Relaxed surfaces of Y8C3N (R-3m)

Miller indices refer to the conventional cell with roughly a = 7.2 Å, c = 18.2 Å. A slab's termination, or an adsorbate's site, needn't be the most stable one. Unless it was free, the lattice is the bulk crystal's, which may come from another functional.

A (0001) slab with H added as an adsorbate (C6HN2Y16), relaxed in RPBE with the first 12 atoms held:
25
Lattice="7.1216 0 0 -3.5608 6.1675 0 0 0 24.0665" pbc="T T F"
Y 0 0 6.348
Y -1.77 3.09 6.388
Y 1.77 3.09 6.388
Y 0 6.155 6.388
C 1.781 1.028 7.671
C 5.34 1.028 7.671
N 0 4.112 7.709
C 3.561 4.111 7.671
Y 0 2.063 9.086
Y 3.561 2.056 9.108
Y -1.774 5.136 9.086
Y 1.774 5.136 9.086
Y 1.799 1.04 12.512
Y 5.321 1.039 12.511
Y -0.001 4.112 12.467
Y 3.56 4.09 12.512
C 0 2.048 13.885
N 3.56 2.056 13.858
C -1.788 5.144 13.885
C 1.787 5.144 13.885
Y 0 0 15.208
Y -1.753 3.1 15.227
Y 1.752 3.1 15.228
Y 0 6.136 15.227
H -0.001 4.112 16.296

A (0001) slab with H added as an adsorbate (C6HN2Y16), relaxed in RPBE with the first 12 atoms held:
25
Lattice="7.1216 0 0 -3.5608 6.1675 0 0 0 24.0665" pbc="T T F"
Y 0 0 6.348
Y -1.77 3.09 6.388
Y 1.77 3.09 6.388
Y 0 6.155 6.388
C 1.781 1.028 7.671
C 5.34 1.028 7.671
N 0 4.112 7.709
C 3.561 4.111 7.671
Y 0 2.063 9.086
Y 3.561 2.056 9.108
Y -1.774 5.136 9.086
Y 1.774 5.136 9.086
Y 1.781 1.029 12.473
Y 5.34 1.029 12.473
Y 0 4.112 12.481
Y 3.561 4.11 12.473
N 3.561 2.056 13.745
C 0 2.049 13.909
C -1.787 5.143 13.909
C 1.787 5.143 13.909
Y 0 0 15.218
Y 3.561 0.067 15.18
Y 1.838 3.05 15.18
Y 5.283 3.05 15.18
H 3.561 2.056 16.414

A (0001) slab with OH added as an adsorbate (C6HN2OY16), relaxed in RPBE with the first 12 atoms held:
26
Lattice="7.1216 0 0 -3.5608 6.1675 0 0 0 24.0665" pbc="T T F"
Y 0 0 6.348
Y -1.77 3.09 6.388
Y 1.77 3.09 6.388
Y 0 6.155 6.388
C 1.781 1.028 7.671
C 5.34 1.028 7.671
N 0 4.112 7.709
C 3.561 4.111 7.671
Y 0 2.063 9.086
Y 3.561 2.056 9.108
Y -1.774 5.136 9.086
Y 1.774 5.136 9.086
Y 0 4.112 12.445
Y 1.804 1.042 12.506
Y 5.318 1.042 12.506
Y 3.561 4.085 12.506
C 0 2.053 13.883
N 3.561 2.056 13.853
C -1.783 5.141 13.883
C 1.783 5.141 13.883
Y 0 0 15.187
Y -1.749 3.102 15.225
Y 1.749 3.102 15.225
Y 0 6.131 15.225
O 0 4.112 16.533
H 0 4.112 17.503

A (0001) slab with OH added as an adsorbate (C6HN2OY16), relaxed in RPBE with the first 12 atoms held:
26
Lattice="7.1216 0 0 -3.5608 6.1675 0 0 0 24.0665" pbc="T T F"
Y 0 0 6.348
Y -1.77 3.09 6.388
Y 1.77 3.09 6.388
Y 0 6.155 6.388
C 1.781 1.028 7.671
C 5.34 1.028 7.671
N 0 4.112 7.709
C 3.561 4.111 7.671
Y 0 2.063 9.086
Y 3.561 2.056 9.108
Y -1.774 5.136 9.086
Y 1.774 5.136 9.086
Y 1.787 1.033 12.479
Y 5.333 1.033 12.479
Y -0.001 4.113 12.477
Y 3.56 4.104 12.479
N 3.56 2.057 13.768
C -0.001 2.047 13.913
C -1.79 5.146 13.913
C 1.788 5.146 13.913
Y -0.001 0.001 15.184
Y 3.56 0.046 15.196
Y 1.819 3.062 15.196
Y 5.301 3.062 15.196
O 3.56 2.057 16.561
H 3.56 2.057 17.532

A (0001) slab with N added as an adsorbate (C6N3Y16), relaxed in RPBE with the first 12 atoms held:
25
Lattice="7.1216 0 0 -3.5608 6.1675 0 0 0 24.0665" pbc="T T F"
Y 0 0 6.348
Y -1.77 3.09 6.388
Y 1.77 3.09 6.388
Y 0 6.155 6.388
C 1.781 1.028 7.671
C 5.34 1.028 7.671
N 0 4.112 7.709
C 3.561 4.111 7.671
Y 0 2.063 9.086
Y 3.561 2.056 9.108
Y -1.774 5.136 9.086
Y 1.774 5.136 9.086
Y 1.817 1.049 12.52
Y 5.305 1.049 12.52
Y 0 4.112 12.501
Y 3.561 4.07 12.52
N 3.561 2.056 13.675
C 0 1.997 13.838
C -1.832 5.169 13.838
C 1.832 5.169 13.838
Y 0 0 15.156
Y -1.689 3.136 15.307
Y 1.689 3.136 15.307
Y 0 6.062 15.307
N 0 4.112 16.233
